Relaxed structures: Fm-3m NaCl(100) on I-42m Cu2HgSiTe4(001)

5 cells of NaCl(100) on 2 of Cu2HgSiTe4(001), with [031] along [110]; the film is strained by −1.4% and −1.4% in the plane and +0.8% along its normal. The learned potential PET-MAD placed the film on the substrate, for up to three pairs of terminations. DFT then relaxed up to 6 Å on each side of the interface, with the rest of the substrate held and the rest of the film rigid, and the same atoms of each slab alone.

The interface (35 Cl, 16 Cu, 8 Hg, 35 Na, 8 Si and 32 Te atoms), relaxed in r2SCAN+rVV10:
134
Lattice="6.1213 6.1213 0 -6.1213 6.1213 0 0 0 56" pbc="T T F"
Cu -3.062 6.167 7.449
Cu 3.059 6.167 7.449
Te -1.153 1.529 7.477
Te 1.196 4.625 7.477
Te -1.153 7.65 7.477
Te 1.196 10.746 7.477
Hg -3.069 9.167 8.975
Hg 3.053 9.167 8.975
Si -0.002 6.12 9.14
Si 6.12 6.12 9.14
Te -1.434 4.707 10.693
Te 4.687 4.707 10.693
Te -4.695 7.532 10.701
Te 1.426 7.532 10.701
Cu 0 3.061 12.046
Cu -3.061 6.121 12.046
Cu 3.061 6.121 12.046
Cu 0 9.182 12.046
Te -1.658 1.659 13.397
Te -4.463 4.463 13.397
Te 1.658 4.463 13.397
Te -1.659 7.78 13.397
Hg 0 0 14.995
Si -3.061 3.061 14.995
Si 3.061 3.061 14.995
Hg 0 6.121 14.995
Te 1.659 1.659 16.592
Te -1.659 4.463 16.592
Te 4.463 4.463 16.592
Te 1.658 7.78 16.592
Cu 0 3.061 17.943
Cu -3.061 6.121 17.943
Cu 3.061 6.121 17.943
Cu 0 9.182 17.943
Te -1.402 1.402 19.293
Te -4.719 4.719 19.293
Te 1.402 4.719 19.293
Te -1.402 7.523 19.293
Si 0 0 20.891
Hg -3.061 3.061 20.891
Hg 3.061 3.061 20.891
Si 0 6.121 20.891
Te 1.402 1.402 22.489
Te -1.402 4.719 22.489
Te 4.719 4.719 22.489
Te 1.402 7.523 22.489
Cu 0 3.061 23.839
Cu -3.061 6.121 23.839
Cu 3.061 6.121 23.839
Cu 0 9.182 23.839
Te -1.619 1.637 25.17
Te 1.619 4.483 25.17
Te -1.65 7.776 25.191
Te 1.65 10.585 25.193
Si 2.983 3.027 26.744
Si -2.984 3.091 26.746
Hg 6.063 6.071 26.862
Hg 0.053 6.166 26.861
Te 4.196 4.502 28.419
Te -1.751 4.598 28.381
Te -4.374 7.643 28.379
Te 1.934 7.723 28.417
Cu -0.002 9.164 28.411
Cu -0.011 3.047 29.216
Cl -0.04 3.025 31.608
Na 2.488 4.27 31.733
Na 3.552 7.907 31.732
Cl -3.735 4.231 31.771
Na -1.331 5.49 31.776
Cl 4.909 5.549 31.77
Cl 1.128 6.628 31.753
Na -4.873 6.685 31.781
Cl -2.47 7.946 31.777
Na -0.042 9.149 31.758
Na -3.727 4.25 34.547
Cl 2.398 4.248 34.529
Cl -1.271 5.457 34.549
Na 4.857 5.478 34.544
Na 1.175 6.696 34.537
Na -2.482 7.925 34.549
Cl 3.634 7.927 34.529
Na -0.045 3.026 34.556
Cl -4.938 6.717 34.552
Cl -0.044 9.147 34.557
Cl -0.045 3.026 37.346
Cl -3.717 4.25 37.346
Na 2.404 4.25 37.346
Na -1.269 5.475 37.346
Cl 4.852 5.474 37.346
Na -4.942 6.699 37.346
Cl 1.18 6.699 37.346
Cl -2.493 7.923 37.346
Na 3.628 7.923 37.346
Na -0.045 9.147 37.346
Na -0.045 3.026 40.143
Na -3.717 4.25 40.143
Cl 2.404 4.25 40.143
Cl -1.269 5.475 40.143
Na 4.852 5.474 40.143
Cl -4.942 6.699 40.143
Na 1.18 6.699 40.143
Na -2.493 7.923 40.143
Cl 3.628 7.923 40.143
Cl -0.045 9.147 40.143
Cl -0.045 3.026 42.94
Cl -3.717 4.25 42.94
Na 2.404 4.25 42.94
Na -1.269 5.475 42.94
Cl 4.852 5.474 42.94
Na -4.942 6.699 42.94
Cl 1.18 6.699 42.94
Cl -2.493 7.923 42.94
Na 3.628 7.923 42.94
Na -0.045 9.147 42.94
Cl 2.407 4.252 45.723
Cl -1.266 5.477 45.723
Cl -4.938 6.701 45.723
Cl 3.631 7.925 45.723
Cl -0.041 9.149 45.723
Na -0.035 3.033 45.754
Na -3.708 4.257 45.754
Na 4.862 5.481 45.754
Na 1.189 6.706 45.754
Na -2.483 7.93 45.754
Na 2.406 4.252 48.476
Na -1.267 5.477 48.476
Na -4.939 6.701 48.476
Na 3.63 7.925 48.476
Na -0.042 9.149 48.476
Cl -0.043 3.027 48.587
Cl -3.715 4.251 48.587
Cl 4.855 5.475 48.587
Cl 1.182 6.7 48.587
Cl -2.491 7.924 48.587

The strained slab of Fm-3m NaCl(100) alone (35 Cl and 35 Na atoms), relaxed in r2SCAN+rVV10:
70
Lattice="6.1213 6.1213 0 -6.1213 6.1213 0 0 0 30.24" pbc="T T F"
Cl -0.05 3.019 6.68
Cl -3.723 4.243 6.681
Cl 4.846 5.466 6.684
Cl 1.173 6.694 6.68
Cl -2.499 7.914 6.682
Na 2.399 4.243 6.793
Na -1.275 5.47 6.792
Na -4.949 6.689 6.791
Na 3.624 7.915 6.793
Na -0.053 9.142 6.795
Na -0.053 3.022 9.499
Na -3.724 4.244 9.497
Cl 2.396 4.244 9.535
Cl -1.278 5.468 9.538
Na 4.843 5.469 9.507
Cl -4.951 6.692 9.538
Na 1.173 6.692 9.497
Na -2.502 7.918 9.502
Cl 3.621 7.916 9.537
Cl -0.051 9.14 9.54
Cl -0.054 3.022 12.319
Cl -3.727 4.246 12.319
Na 2.394 4.246 12.319
Na -1.278 5.47 12.319
Cl 4.843 5.47 12.319
Na -4.951 6.695 12.319
Cl 1.17 6.695 12.319
Cl -2.503 7.919 12.319
Na 3.619 7.919 12.319
Na -0.054 9.143 12.319
Na -0.054 3.022 15.116
Na -3.727 4.246 15.116
Cl 2.394 4.246 15.116
Cl -1.278 5.47 15.116
Na 4.843 5.47 15.116
Cl -4.951 6.695 15.116
Na 1.17 6.695 15.116
Na -2.503 7.919 15.116
Cl 3.619 7.919 15.116
Cl -0.054 9.143 15.116
Cl -0.054 3.022 17.913
Cl -3.727 4.246 17.913
Na 2.394 4.246 17.913
Na -1.278 5.47 17.913
Cl 4.843 5.47 17.913
Na -4.951 6.695 17.913
Cl 1.17 6.695 17.913
Cl -2.503 7.919 17.913
Na 3.619 7.919 17.913
Na -0.054 9.143 17.913
Na -0.044 3.029 20.727
Cl 2.398 4.248 20.696
Na -3.717 4.253 20.727
Cl -1.275 5.472 20.696
Na 4.853 5.477 20.727
Cl -4.948 6.697 20.696
Na 1.18 6.701 20.727
Na -2.493 7.926 20.727
Cl 3.622 7.921 20.696
Cl -0.051 9.145 20.696
Na 2.397 4.248 23.449
Na -1.276 5.472 23.449
Na -4.949 6.697 23.449
Na 3.621 7.921 23.449
Na -0.052 9.145 23.449
Cl -0.052 3.023 23.56
Cl -3.725 4.247 23.56
Cl 4.845 5.471 23.56
Cl 1.172 6.695 23.56
Cl -2.501 7.92 23.56
